Relaxed surfaces of Te4Sb5 (P-3m1)

Miller indices refer to the conventional cell with roughly a = 4.3 Å, c = 17.0 Å. A slab's termination, or an adsorbate's site, needn't be the most stable one. Unless it was free, the lattice is the bulk crystal's, which may come from another functional.

A (0001) slab (5 Sb and 4 Te atoms), relaxed in r2SCAN+rVV10 with the first 3 atoms held:
9
Lattice="4.4249 0 0 -2.2125 3.8321 0 0 0 28.661" pbc="T T F"
Sb 0 2.555 12.546
Te 2.212 1.277 14.472
Sb 0 0 16.232
Sb 0 2.555 7.104
Sb 2.212 1.277 8.58
Te 0 0 10.964
Te 0 2.555 17.986
Sb 2.212 1.277 19.941
Te 0 0 21.492

A (01-13) slab (20 Sb and 16 Te atoms), relaxed in r2SCAN+rVV10:
36
Lattice="4.4249 0 0 -2.2125 20.2833 0 0 0 24.0697" pbc="T T F"
Te -0.004 9.385 6.982
Sb 2.214 11.253 7.144
Sb 2.212 16.017 7.138
Te -0.001 13.903 7.195
Sb -0.001 0.27 7.379
Te 0.002 18.13 7.433
Te 2.217 2.201 7.484
Sb -0.001 4.855 7.716
Sb 2.214 6.768 7.71
Te 2.21 11.555 10.016
Sb 0.003 13.62 10.084
Te 2.212 15.894 10.227
Sb 0.001 18.08 10.372
Te -2.211 20.273 10.38
Sb 2.212 2.3 10.64
Te 0.003 4.343 10.615
Sb 2.212 7.074 10.557
Sb 0.001 8.977 10.588
Sb 2.213 15.811 13.429
Sb -0.001 9.134 13.481
Sb 2.212 11.038 13.513
Te -0.003 13.768 13.454
Sb -0.001 0.031 13.698
Te -0.002 18.122 13.69
Te 2.213 2.217 13.843
Sb -0.003 4.491 13.985
Te 2.215 6.556 14.053
Sb 2.211 11.343 16.36
Sb 0.001 13.256 16.354
Te 2.208 15.91 16.586
Te 2.211 20.265 16.637
Sb 0.001 17.842 16.69
Sb 2.213 2.094 16.932
Te 0.001 4.208 16.874
Sb 2.211 6.858 16.926
Te 0.004 8.726 17.088

A (10-13) slab (40 Sb and 32 Te atoms), relaxed in r2SCAN+rVV10:
72
Lattice="8.8498 0 0 2.2125 20.2833 0 0 0 26.9085" pbc="T T F"
Sb 8.887 0.973 7.293
Te 4.436 14.01 7.271
Te 8.856 13.977 7.259
Sb 0.522 3.75 7.354
Te 2.167 17.404 8.199
Te 6.619 17.523 8.238
Sb 6.574 4.205 8.286
Sb 5.294 10.211 8.318
Sb 8.216 10.253 8.368
Te 6.517 1.074 8.947
Sb 6.658 14.617 8.991
Sb 2.216 14.437 9.095
Te 2.071 0.641 9.199
Sb 4.651 7.653 9.5
Sb 8.851 7.694 9.483
Sb 8.88 18.371 9.913
Te 8.705 4.289 10.105
Sb 4.297 18.094 10.069
Te 4.201 4.324 10.207
Te 6.672 11.625 10.378
Te 2.274 11.626 10.45
Sb 2.313 8.245 11.246
Sb 8.706 1.501 11.261
Sb 4.336 1.803 11.321
Sb 6.727 8.067 11.44
Te 4.412 15.202 11.443
Te 8.886 15.288 11.429
Te 2.186 18.814 12.4
Te 6.603 18.785 12.378
Sb 2.255 5.568 12.48
Sb 9.108 12.366 12.463
Sb 6.638 5.447 12.572
Sb 4.344 12.24 12.557
Te 2.054 2.158 13.232
Te 6.483 2.081 13.257
Sb 2.215 15.998 13.428
Sb 6.635 15.88 13.481
Te 4.583 9.437 13.676
Te 9.005 9.515 13.651
Sb 8.849 6.148 14.337
Sb 4.382 6.027 14.429
Sb 8.592 19.513 14.446
Sb 4.506 19.639 14.351
Te 2.246 13.093 14.531
Te 6.664 13.065 14.509
Sb 8.761 3.528 15.468
Te 8.814 16.591 15.48
Te 4.438 16.677 15.465
Sb 2.301 9.792 15.587
Sb 6.781 10.095 15.647
Sb 4.324 3.35 15.663
Te 6.576 20.253 16.458
Te 11.028 20.254 16.531
Te 2.436 7.271 16.702
Te 6.782 7.306 16.804
Sb 4.553 13.784 16.839
Sb 8.82 13.508 16.996
Sb 1.986 3.942 17.409
Sb 6.636 3.901 17.425
Te 4.566 10.954 17.71
Sb 6.634 17.442 17.814
Sb 2.192 17.261 17.918
Te 8.97 10.522 17.961
Sb 7.271 1.343 18.541
Sb 1.343 1.384 18.591
Sb 8.913 7.39 18.623
Te 2.231 14.356 18.67
Te 6.682 14.474 18.71
Sb 6.116 7.845 19.555
Sb 6.6 10.623 19.616
Te 4.414 17.868 19.638
Te 8.844 17.902 19.65
